Relaxed structures from a DFT study of Mg on Ga's site in GaAs (F-43m)

They can include metastable forms and reference structures, such as a clean host or a free molecule. Learned potentials proposed many of the starting structures, and made any amorphous part.

A periodic cell (As128Ga127Mg, charge -1), relaxed in HSE06:
256
Lattice="-11.3671 11.3671 11.3671 11.3671 -11.3671 11.3671 11.3671 11.3671 -11.3671" pbc="T T T"
Ga 11.4 8.516 -8.515
Ga 8.516 11.4 -8.516
As 7.108 7.108 -7.108
As 12.79 7.082 -7.082
As 9.948 9.948 -7.116
As 7.083 12.79 -7.083
Ga 5.688 5.688 -5.689
Ga 11.371 5.671 -5.671
Ga 8.533 8.533 -5.693
Ga 5.671 11.371 -5.671
As 7.109 4.266 -4.266
As 12.789 4.253 -4.253
As 4.266 7.109 -4.267
As 9.947 7.106 -4.265
As 7.106 9.947 -4.265
As 4.253 12.789 -4.253
Ga 5.685 2.847 -2.847
Ga 11.367 2.836 -2.836
Ga 17.06 2.833 -2.833
Ga 2.846 5.685 -2.847
Ga 8.528 5.687 -2.844
Ga 14.211 5.679 -2.838
Ga 5.687 8.528 -2.845
Ga 11.369 8.526 -2.845
Ga 2.835 11.367 -2.836
Ga 8.526 11.369 -2.846
Ga 5.679 14.211 -2.838
Ga 2.833 17.06 -2.833
As 1.469 1.469 -1.469
As 7.1 1.421 -1.421
As 12.79 1.418 -1.418
As 18.484 1.418 -1.418
As 4.284 4.284 -1.423
As 9.945 4.262 -1.42
As 15.632 4.261 -1.419
As 1.42 7.1 -1.421
As 7.114 7.114 -1.422
As 12.787 7.104 -1.421
As 4.262 9.946 -1.421
As 9.949 9.949 -1.423
As 1.418 12.79 -1.418
As 7.104 12.788 -1.421
As 4.261 15.632 -1.419
As 1.418 18.484 -1.418
Mg 0 0 0.001
Ga 5.671 0 0
Ga 11.367 0 0
Ga 17.062 0 0.001
Ga 8.521 2.841 -0.002
Ga 14.212 2.841 0.003
Ga 2.851 2.851 -0.033
Ga 0 5.672 0
Ga 5.695 5.695 -0.004
Ga 11.367 5.683 0
Ga 2.841 8.521 -0.002
Ga 8.531 8.531 0
Ga -0.001 11.367 0
Ga 5.683 11.367 0
Ga 2.841 14.212 0.002
Ga 0 17.062 0
As 7.1 -1.421 1.421
As 12.79 -1.418 1.418
As 18.484 -1.419 1.419
As 4.25 1.419 1.419
As 9.943 1.418 1.418
As 15.634 1.421 1.421
As 1.418 4.25 1.419
As 7.102 4.261 1.42
As 12.788 4.262 1.421
As -1.422 7.1 1.421
As 4.261 7.102 1.42
As 9.946 7.105 1.422
As 1.417 9.943 1.418
As 7.104 9.946 1.422
As -1.418 12.79 1.418
As 4.262 12.788 1.421
As 1.421 15.634 1.421
As -1.419 18.484 1.419
As 1.47 -1.47 1.47
As -1.47 1.469 1.47
Ga 5.685 -2.847 2.847
Ga 11.367 -2.836 2.836
Ga 17.06 -2.834 2.833
Ga 8.521 -0.002 2.841
Ga 14.212 0.002 2.841
Ga 5.674 2.834 2.834
Ga 11.366 2.836 2.836
Ga 17.049 2.846 2.847
Ga -2.847 5.685 2.847
Ga 2.833 5.674 2.833
Ga 8.522 5.68 2.839
Ga 14.205 5.687 2.845
Ga -0.003 8.521 2.841
Ga 5.68 8.523 2.838
Ga 11.364 8.526 2.846
Ga -2.837 11.367 2.836
Ga 2.835 11.366 2.836
Ga 8.526 11.365 2.846
Ga 0.002 14.212 2.841
Ga 5.687 14.205 2.845
Ga 2.846 17.049 2.847
Ga -2.834 17.06 2.833
Ga 2.851 -0.033 2.852
Ga -0.033 2.851 2.851
As 7.109 -4.267 4.267
As 12.789 -4.253 4.253
As 4.284 -1.424 4.285
As 9.945 -1.421 4.262
As 15.632 -1.42 4.261
As 1.419 1.419 4.251
As 7.102 1.42 4.261
As 12.788 1.421 4.263
As -1.424 4.284 4.284
As 4.258 4.259 4.259
As 9.944 4.253 4.253
As 15.624 4.266 4.267
As -4.267 7.109 4.267
As 1.419 7.102 4.261
As 7.1 7.101 4.258
As 12.786 7.106 4.266
As -1.421 9.945 4.263
As 4.253 9.945 4.253
As 9.946 9.946 4.267
As -4.254 12.789 4.253
As 1.42 12.788 4.263
As 7.105 12.787 4.265
As -1.42 15.632 4.261
As 4.266 15.624 4.267
Ga 5.688 -5.689 5.689
Ga 11.371 -5.672 5.672
Ga 2.847 -2.847 5.686
Ga 8.528 -2.845 5.687
Ga 14.211 -2.838 5.68
Ga 0 0 5.672
Ga 5.695 -0.004 5.695
Ga 11.367 0 5.684
Ga -2.847 2.847 5.685
Ga 2.833 2.834 5.674
Ga 8.522 2.838 5.68
Ga 14.205 2.844 5.688
Ga -5.689 5.689 5.689
Ga -0.004 5.695 5.695
Ga 5.678 5.678 5.679
Ga 11.362 5.672 5.672
Ga -2.845 8.528 5.687
Ga 2.838 8.523 5.68
Ga 8.52 8.52 5.682
Ga -5.672 11.371 5.672
Ga -0.001 11.367 5.684
Ga 5.672 11.363 5.672
Ga -2.839 14.211 5.68
Ga 2.844 14.205 5.688
As 7.108 -7.109 7.109
As 12.79 -7.083 7.083
As 4.266 -4.267 7.11
As 9.947 -4.266 7.106
As 1.421 -1.421 7.1
As 7.113 -1.423 7.114
As 12.787 -1.422 7.105
As -1.421 1.421 7.1
As 4.261 1.419 7.102
As 9.946 1.421 7.105
As -4.267 4.266 7.11
As 1.419 4.261 7.102
As 7.1 4.257 7.101
As 12.786 4.265 7.106
As -7.109 7.108 7.109
As -1.423 7.114 7.114
As 4.257 7.101 7.101
As 9.943 7.083 7.084
As -4.266 9.947 7.106
As 1.421 9.946 7.105
As 7.083 9.944 7.084
As -7.084 12.79 7.083
As -1.422 12.788 7.105
As 4.265 12.786 7.106
Ga 11.4 -8.516 8.516
Ga 8.533 -5.694 8.534
Ga 5.687 -2.845 8.529
Ga 11.369 -2.846 8.526
Ga 2.841 -0.003 8.522
Ga 8.53 -0.001 8.531
Ga -0.003 2.841 8.521
Ga 5.679 2.838 8.523
Ga 11.364 2.845 8.526
Ga -2.845 5.687 8.529
Ga 2.838 5.68 8.523
Ga 8.52 5.681 8.52
Ga -5.694 8.534 8.534
Ga -0.001 8.531 8.531
Ga 5.682 8.52 8.521
Ga 11.333 8.516 8.517
Ga 8.516 11.334 8.517
Ga -8.517 11.4 8.517
Ga -2.846 11.369 8.526
Ga 2.845 11.365 8.526
As 9.948 -7.117 9.949
As 7.105 -4.265 9.948
As 4.262 -1.421 9.946
As 9.948 -1.424 9.949
As 1.418 1.418 9.944
As 7.104 1.421 9.947
As -1.421 4.262 9.946
As 4.253 4.253 9.945
As 9.946 4.267 9.946
As -4.266 7.106 9.948
As 1.421 7.104 9.947
As 7.083 7.083 9.944
As -7.117 9.948 9.949
As -1.424 9.949 9.949
As 4.267 9.946 9.946
As 9.897 9.898 9.898
Ga 8.516 8.516 11.334
Ga 8.516 -8.516 11.401
Ga 5.671 -5.672 11.371
Ga 2.835 -2.836 11.368
Ga 8.525 -2.846 11.369
Ga 0 0 11.367
Ga 5.683 0 11.367
Ga -2.836 2.836 11.368
Ga 2.835 2.836 11.367
Ga 8.526 2.845 11.365
Ga -5.672 5.671 11.371
Ga -0.001 5.683 11.367
Ga 5.672 5.671 11.363
Ga -8.516 8.516 11.4
Ga -2.846 8.526 11.37
Ga 2.845 8.526 11.365
As 7.082 -7.083 12.791
As 4.253 -4.253 12.79
As 1.417 -1.418 12.791
As 7.104 -1.422 12.788
As -1.419 1.418 12.791
As 4.262 1.42 12.789
As -4.254 4.253 12.79
As 1.42 4.262 12.789
As 7.105 4.265 12.787
As -7.083 7.082 12.791
As -1.422 7.105 12.788
As 4.265 7.105 12.787
Ga 5.679 -2.838 14.212
Ga 2.841 0.002 14.213
Ga 0.002 2.841 14.213
Ga 5.687 2.844 14.206
Ga -2.839 5.68 14.212
Ga 2.844 5.687 14.205
As 4.26 -1.42 15.633
As 1.42 1.421 15.634
As -1.42 4.261 15.632
As 4.266 4.266 15.625
Ga 2.846 2.847 17.049
Ga 2.833 -2.833 17.061
Ga 0 0 17.063
Ga -2.834 2.833 17.061
As 1.418 -1.419 18.485
As -1.419 1.419 18.484

A periodic cell (As128Ga127Mg, charge -1), relaxed in DD-r2SCAN (8.6% exact exchange):
256
Lattice="-11.3151 11.3151 11.3151 11.3151 -11.3151 11.3151 11.3151 11.3151 -11.3151" pbc="T T T"
Ga 11.347 8.477 -8.476
Ga 8.476 11.348 -8.476
As 7.075 7.076 -7.076
As 9.902 9.903 -7.084
As 12.731 7.05 -7.05
As 7.05 12.732 -7.05
Ga 5.662 5.663 -5.662
Ga 8.494 8.495 -5.667
Ga 11.319 5.646 -5.645
Ga 5.645 11.319 -5.645
As 7.076 4.247 -4.247
As 12.73 4.233 -4.233
As 4.246 7.077 -4.247
As 9.901 7.073 -4.245
As 7.073 9.902 -4.245
As 4.233 12.731 -4.233
Ga 5.659 2.834 -2.833
Ga 11.315 2.823 -2.823
Ga 16.982 2.82 -2.82
Ga 2.833 5.659 -2.833
Ga 8.489 5.661 -2.831
Ga 14.146 5.654 -2.825
Ga 5.661 8.49 -2.831
Ga 11.317 8.487 -2.832
Ga 2.822 11.316 -2.823
Ga 8.486 11.317 -2.832
Ga 5.653 14.146 -2.825
Ga 2.82 16.982 -2.82
As 1.463 1.464 -1.464
As 7.067 1.414 -1.414
As 12.732 1.411 -1.411
As 18.399 1.412 -1.412
As 9.9 4.243 -1.414
As 15.56 4.242 -1.413
As 4.264 4.265 -1.416
As 1.414 7.068 -1.414
As 7.081 7.082 -1.416
As 12.729 7.072 -1.414
As 4.242 9.9 -1.414
As 9.903 9.904 -1.417
As 1.411 12.732 -1.411
As 7.072 12.729 -1.414
As 4.241 15.561 -1.413
As 1.412 18.399 -1.412
Mg -0.001 0 0
Ga 5.645 0 0
Ga 11.314 0 0
Ga 16.984 0 0
Ga 2.838 2.838 -0.033
Ga 8.482 2.828 -0.002
Ga 14.147 2.828 0.003
Ga -0.001 5.646 0
Ga 5.669 5.67 -0.004
Ga 11.314 5.658 0
Ga 2.828 8.482 -0.002
Ga 8.491 8.492 0
Ga -0.001 11.315 0
Ga 5.657 11.315 0
Ga 2.828 14.148 0.003
Ga -0.001 16.985 0
As 7.067 -1.415 1.415
As 12.732 -1.412 1.412
As 18.399 -1.412 1.413
As 4.23 1.412 1.413
As 9.897 1.411 1.412
As 15.562 1.414 1.415
As 1.412 4.231 1.413
As 7.069 4.242 1.414
As 12.729 4.243 1.415
As -1.415 7.068 1.415
As 4.241 7.069 1.414
As 9.9 7.072 1.415
As 1.411 9.898 1.412
As 7.072 9.901 1.415
As -1.412 12.732 1.412
As 4.242 12.73 1.415
As 1.414 15.562 1.415
As -1.413 18.399 1.413
As 1.463 -1.464 1.464
As -1.464 1.464 1.464
Ga 5.659 -2.834 2.834
Ga 11.315 -2.823 2.823
Ga 16.982 -2.82 2.821
Ga 2.838 -0.033 2.839
Ga 8.482 -0.002 2.829
Ga 14.147 0.002 2.829
Ga -0.033 2.838 2.839
Ga 5.647 2.82 2.821
Ga 11.314 2.823 2.823
Ga 16.97 2.834 2.834
Ga 2.82 5.648 2.821
Ga -2.834 5.659 2.834
Ga 8.483 5.654 2.826
Ga 14.14 5.661 2.832
Ga -0.003 8.482 2.829
Ga 5.653 8.484 2.826
Ga 11.312 8.487 2.833
Ga -2.824 11.316 2.823
Ga 2.822 11.314 2.823
Ga 8.486 11.313 2.833
Ga 0.002 14.148 2.829
Ga 5.661 14.14 2.832
Ga -2.821 16.982 2.821
Ga 2.833 16.971 2.834
As 7.076 -4.247 4.247
As 12.73 -4.234 4.234
As 9.9 -1.414 4.243
As 15.56 -1.413 4.242
As 1.412 1.412 4.231
As 7.069 1.413 4.242
As 12.729 1.414 4.243
As 4.238 4.239 4.239
As 9.899 4.233 4.234
As 15.553 4.247 4.247
As -4.248 7.077 4.247
As 1.413 7.069 4.242
As 7.068 7.068 4.239
As 12.728 7.073 4.246
As -1.415 9.9 4.243
As 4.233 9.899 4.234
As 9.9 9.901 4.248
As -4.234 12.731 4.234
As 1.414 12.73 4.243
As 7.073 12.728 4.246
As -1.414 15.561 4.242
As 4.246 15.553 4.247
As 4.264 -1.417 4.265
As -1.417 4.265 4.265
Ga 11.319 -5.646 5.646
Ga -0.001 0 5.646
Ga 2.82 2.82 5.648
Ga 11.31 5.646 5.646
Ga -5.646 11.319 5.646
Ga 5.645 11.311 5.646
Ga 5.662 -5.663 5.663
Ga 2.833 -2.834 5.66
Ga 8.489 -2.831 5.662
Ga 14.146 -2.825 5.654
Ga 5.669 -0.004 5.67
Ga 11.314 0 5.658
Ga -2.834 2.834 5.66
Ga 8.483 2.825 5.654
Ga 14.14 2.831 5.662
Ga -5.663 5.663 5.663
Ga -0.005 5.67 5.67
Ga 5.652 5.652 5.653
Ga -2.832 8.49 5.662
Ga 2.825 8.484 5.654
Ga 8.481 8.481 5.656
Ga -0.001 11.315 5.658
Ga -2.826 14.146 5.654
Ga 2.831 14.14 5.662
As 7.075 -7.076 7.076
As 12.731 -7.05 7.051
As 4.246 -4.247 7.077
As 9.901 -4.246 7.074
As 1.414 -1.415 7.068
As 7.081 -1.416 7.082
As 12.729 -1.415 7.073
As -1.415 1.414 7.068
As 4.241 1.413 7.07
As 9.9 1.415 7.073
As -4.248 4.247 7.077
As 1.413 4.242 7.07
As 7.068 4.238 7.069
As 12.728 4.246 7.074
As -7.077 7.076 7.076
As -1.416 7.082 7.082
As 4.238 7.068 7.069
As 9.898 7.05 7.051
As -4.246 9.902 7.074
As 1.414 9.901 7.073
As 7.05 9.898 7.051
As -7.051 12.732 7.051
As -1.415 12.729 7.073
As 4.245 12.728 7.074
Ga 11.347 -8.477 8.477
Ga 8.494 -5.667 8.495
Ga 5.661 -2.831 8.49
Ga 11.317 -2.833 8.487
Ga 2.828 -0.002 8.483
Ga 8.491 -0.001 8.492
Ga -0.003 2.828 8.483
Ga 5.653 2.825 8.484
Ga 11.312 2.833 8.487
Ga -2.832 5.661 8.49
Ga 2.825 5.654 8.484
Ga 8.481 5.656 8.482
Ga -5.668 8.495 8.495
Ga -0.001 8.492 8.492
Ga 5.655 8.481 8.482
Ga 11.282 8.477 8.477
Ga -8.477 11.348 8.477
Ga -2.833 11.317 8.487
Ga 2.832 11.313 8.487
Ga 8.476 11.282 8.477
As 9.902 -7.084 9.903
As 7.073 -4.246 9.902
As 4.242 -1.414 9.901
As 9.903 -1.417 9.904
As 1.411 1.411 9.898
As 7.072 1.415 9.901
As -1.415 4.243 9.901
As 4.233 4.233 9.9
As 9.9 4.247 9.901
As -4.246 7.073 9.902
As 1.414 7.072 9.901
As 7.05 7.05 9.899
As -7.085 9.903 9.903
As -1.418 9.904 9.904
As 4.247 9.901 9.901
As 9.851 9.851 9.852
Ga 8.476 -8.477 11.348
Ga 5.645 -5.646 11.32
Ga 2.822 -2.823 11.316
Ga 8.486 -2.833 11.318
Ga -0.001 0 11.315
Ga 5.657 0 11.315
Ga -2.824 2.823 11.316
Ga 2.822 2.823 11.315
Ga 8.486 2.833 11.313
Ga -5.646 5.646 11.32
Ga 5.645 5.646 11.311
Ga -0.001 5.658 11.315
Ga -8.477 8.477 11.348
Ga -2.833 8.487 11.318
Ga 2.832 8.487 11.313
Ga 8.476 8.477 11.283
As 7.05 -7.05 12.732
As 4.233 -4.234 12.731
As 1.411 -1.412 12.733
As 7.072 -1.415 12.73
As -1.412 1.411 12.733
As 4.242 1.414 12.73
As -4.234 4.234 12.731
As 1.414 4.243 12.73
As 7.073 4.246 12.729
As -7.051 7.05 12.732
As -1.415 7.072 12.73
As 4.245 7.073 12.729
Ga 5.653 -2.825 14.147
Ga 2.828 0.002 14.148
Ga 0.002 2.828 14.148
Ga 5.661 2.831 14.141
Ga -2.826 5.654 14.147
Ga 2.831 5.661 14.141
As 4.241 -1.413 15.561
As 1.414 1.414 15.563
As -1.414 4.242 15.561
As 4.246 4.247 15.554
Ga 2.82 -2.82 16.983
Ga -0.001 0 16.985
Ga -2.821 2.82 16.983
Ga 2.833 2.834 16.971
As 1.412 -1.412 18.4
As -1.413 1.412 18.4

A periodic cell (As128Ga127Mg, charge -1), relaxed in r2SCAN:
256
Lattice="-11.3357 11.3357 11.3357 11.3357 -11.3357 11.3357 11.3357 11.3357 -11.3357" pbc="T T T"
Ga 11.369 8.492 -8.492
Ga 8.492 11.369 -8.492
As 7.088 7.089 -7.089
As 12.755 7.063 -7.063
As 9.92 9.921 -7.097
As 7.062 12.755 -7.063
Ga 5.672 5.673 -5.673
Ga 11.339 5.656 -5.655
Ga 8.51 8.51 -5.677
Ga 5.655 11.34 -5.655
As 7.089 4.255 -4.254
As 4.254 7.09 -4.254
As 9.919 7.086 -4.253
As 7.086 9.92 -4.253
As 12.754 4.241 -4.241
As 4.241 12.754 -4.241
Ga 5.669 2.839 -2.839
Ga 11.336 2.828 -2.828
Ga 17.013 2.825 -2.825
Ga 2.838 5.67 -2.839
Ga 8.505 5.672 -2.836
Ga 14.172 5.664 -2.83
Ga 5.671 8.505 -2.836
Ga 11.337 8.502 -2.838
Ga 2.828 11.336 -2.828
Ga 8.502 11.338 -2.838
Ga 5.663 14.172 -2.83
Ga 2.825 17.013 -2.825
As 1.465 1.466 -1.465
As 7.08 1.417 -1.417
As 12.755 1.414 -1.414
As 18.433 1.415 -1.414
As 15.589 4.249 -1.415
As 4.272 4.273 -1.419
As 9.918 4.251 -1.416
As 1.416 7.08 -1.417
As 7.094 7.095 -1.418
As 12.752 7.085 -1.417
As 4.25 9.918 -1.416
As 9.921 9.922 -1.419
As 1.413 12.755 -1.414
As 7.085 12.752 -1.417
As 4.249 15.589 -1.415
As 1.414 18.433 -1.414
Mg -0.001 0 0.001
Ga 5.655 0 0
Ga 11.335 0 0
Ga 17.015 0 0
Ga 2.843 2.844 -0.033
Ga 8.497 2.833 -0.002
Ga 14.173 2.833 0.003
Ga -0.001 5.656 0
Ga 5.679 5.68 -0.004
Ga 11.335 5.668 0
Ga 2.833 8.498 -0.002
Ga 8.507 8.508 0
Ga -0.001 11.336 0
Ga 5.667 11.336 0
Ga 2.833 14.174 0.003
Ga -0.001 17.016 0
As 7.08 -1.417 1.417
As 12.755 -1.414 1.414
As 18.433 -1.415 1.415
As 4.238 1.415 1.415
As 9.915 1.414 1.414
As 15.59 1.417 1.417
As 1.414 4.238 1.415
As 7.081 4.249 1.416
As 12.753 4.251 1.417
As -1.418 7.08 1.417
As 4.249 7.082 1.416
As 9.918 7.085 1.418
As 1.413 9.916 1.414
As 7.085 9.919 1.418
As -1.415 12.755 1.414
As 4.25 12.753 1.417
As 1.416 15.591 1.417
As -1.415 18.433 1.415
As 1.465 -1.466 1.466
As -1.466 1.466 1.466
Ga 5.669 -2.839 2.839
Ga 11.336 -2.828 2.829
Ga 17.013 -2.825 2.826
Ga 2.843 -0.033 2.844
Ga 8.497 -0.002 2.834
Ga 14.173 0.002 2.834
Ga -0.034 2.844 2.844
Ga 5.657 2.825 2.826
Ga 11.334 2.828 2.829
Ga 17.001 2.839 2.839
Ga -2.84 5.67 2.839
Ga 2.825 5.658 2.826
Ga 8.498 5.664 2.831
Ga 14.165 5.672 2.837
Ga -0.003 8.498 2.834
Ga 5.664 8.499 2.831
Ga 11.333 8.502 2.838
Ga -2.829 11.336 2.828
Ga 2.828 11.335 2.829
Ga 8.502 11.333 2.838
Ga 0.002 14.174 2.834
Ga 5.671 14.166 2.837
Ga -2.826 17.013 2.826
Ga 2.838 17.002 2.839
As 12.754 -4.241 4.242
As 15.589 -1.416 4.25
As 1.414 1.415 4.239
As 7.081 1.416 4.25
As 4.246 4.247 4.247
As 9.917 4.241 4.242
As 1.415 7.082 4.25
As 7.08 7.081 4.246
As 4.241 9.917 4.242
As -4.242 12.754 4.242
As -1.416 15.589 4.25
As 7.089 -4.255 4.255
As 4.272 -1.419 4.273
As 9.918 -1.417 4.251
As 12.753 1.417 4.251
As -1.42 4.273 4.273
As 15.581 4.255 4.255
As -4.255 7.09 4.255
As 12.751 7.086 4.254
As -1.417 9.918 4.251
As 9.918 9.919 4.256
As 1.416 12.753 4.251
As 7.086 12.751 4.254
As 4.254 15.582 4.255
Ga 5.672 -5.673 5.673
Ga 11.339 -5.656 5.656
Ga 2.838 -2.839 5.67
Ga 8.505 -2.837 5.672
Ga 14.172 -2.83 5.664
Ga -0.001 0 5.656
Ga 5.679 -0.004 5.68
Ga 11.335 0 5.668
Ga -2.84 2.839 5.67
Ga 2.825 2.825 5.658
Ga 8.498 2.83 5.665
Ga 14.165 2.837 5.672
Ga -5.674 5.673 5.673
Ga -0.005 5.68 5.68
Ga 5.662 5.663 5.663
Ga 11.331 5.656 5.656
Ga -2.837 8.505 5.672
Ga 2.83 8.499 5.664
Ga 8.496 8.497 5.667
Ga -5.656 11.34 5.656
Ga -0.001 11.336 5.668
Ga 5.655 11.331 5.656
Ga -2.831 14.172 5.664
Ga 2.836 14.166 5.672
As 7.088 -7.089 7.089
As 12.755 -7.063 7.063
As 4.254 -4.255 7.09
As 9.919 -4.254 7.087
As 1.416 -1.417 7.081
As 7.094 -1.419 7.095
As 12.752 -1.418 7.085
As -1.418 1.417 7.081
As 4.249 1.416 7.082
As 9.918 1.417 7.086
As 1.415 4.249 7.082
As 7.08 4.246 7.081
As -4.255 4.255 7.09
As 12.751 4.254 7.087
As -7.09 7.089 7.089
As -1.419 7.095 7.095
As 4.245 7.081 7.081
As 9.916 7.063 7.064
As -4.254 9.92 7.087
As 1.417 9.919 7.086
As 7.062 9.916 7.063
As -7.064 12.755 7.064
As -1.418 12.752 7.086
As 4.253 12.751 7.087
Ga 11.369 -8.492 8.493
Ga 8.51 -5.678 8.511
Ga 5.671 -2.837 8.506
Ga 11.337 -2.838 8.503
Ga 2.833 -0.002 8.498
Ga 8.507 -0.001 8.508
Ga -0.003 2.833 8.498
Ga 5.664 2.83 8.499
Ga 11.333 2.838 8.503
Ga -2.837 5.672 8.506
Ga 2.83 5.664 8.499
Ga 8.496 5.666 8.497
Ga -5.678 8.51 8.511
Ga -0.001 8.508 8.508
Ga 5.666 8.497 8.497
Ga 11.302 8.492 8.493
Ga -2.838 11.338 8.503
Ga 2.837 11.333 8.503
Ga 8.492 11.302 8.493
Ga -8.493 11.369 8.493
As 9.92 -7.098 9.921
As 7.086 -4.254 9.92
As 4.25 -1.417 9.919
As 9.921 -1.42 9.922
As 1.413 1.414 9.916
As 7.085 1.417 9.919
As 4.241 4.241 9.918
As -1.417 4.251 9.919
As 9.918 4.255 9.919
As -4.254 7.086 9.92
As 1.417 7.085 9.919
As 7.062 7.063 9.917
As -7.098 9.921 9.921
As -1.42 9.922 9.922
As 4.255 9.919 9.919
As 9.869 9.87 9.87
Ga 5.655 -5.656 11.34
Ga 2.828 -2.828 11.337
Ga 8.502 -2.838 11.338
Ga -0.001 0 11.336
Ga 5.667 0 11.336
Ga -2.829 2.828 11.337
Ga 2.828 2.828 11.335
Ga 8.502 2.838 11.334
Ga -5.656 5.656 11.34
Ga -0.001 5.668 11.336
Ga 5.655 5.656 11.332
Ga -2.838 8.502 11.338
Ga 2.837 8.502 11.334
Ga 8.492 8.492 11.303
Ga 8.492 -8.492 11.37
Ga -8.493 8.492 11.37
As 7.062 -7.063 12.756
As 4.241 -4.241 12.755
As 1.413 -1.414 12.756
As 7.085 -1.418 12.753
As -1.415 1.414 12.756
As 4.25 1.417 12.754
As -4.242 4.241 12.755
As 1.416 4.251 12.754
As 7.086 4.254 12.752
As -7.064 7.063 12.756
As -1.418 7.085 12.753
As 4.253 7.086 12.752
Ga 5.663 -2.83 14.173
Ga 2.833 0.002 14.174
Ga 0.002 2.833 14.174
Ga 5.671 2.837 14.166
Ga -2.831 5.664 14.173
Ga 2.836 5.672 14.166
As 4.249 -1.416 15.59
As 1.416 1.417 15.591
As -1.416 4.249 15.59
As 4.254 4.255 15.582
Ga 2.825 -2.825 17.014
Ga -0.001 0 17.016
Ga -2.826 2.825 17.014
Ga 2.838 2.839 17.002
As 1.414 -1.415 18.434
As -1.415 1.415 18.434
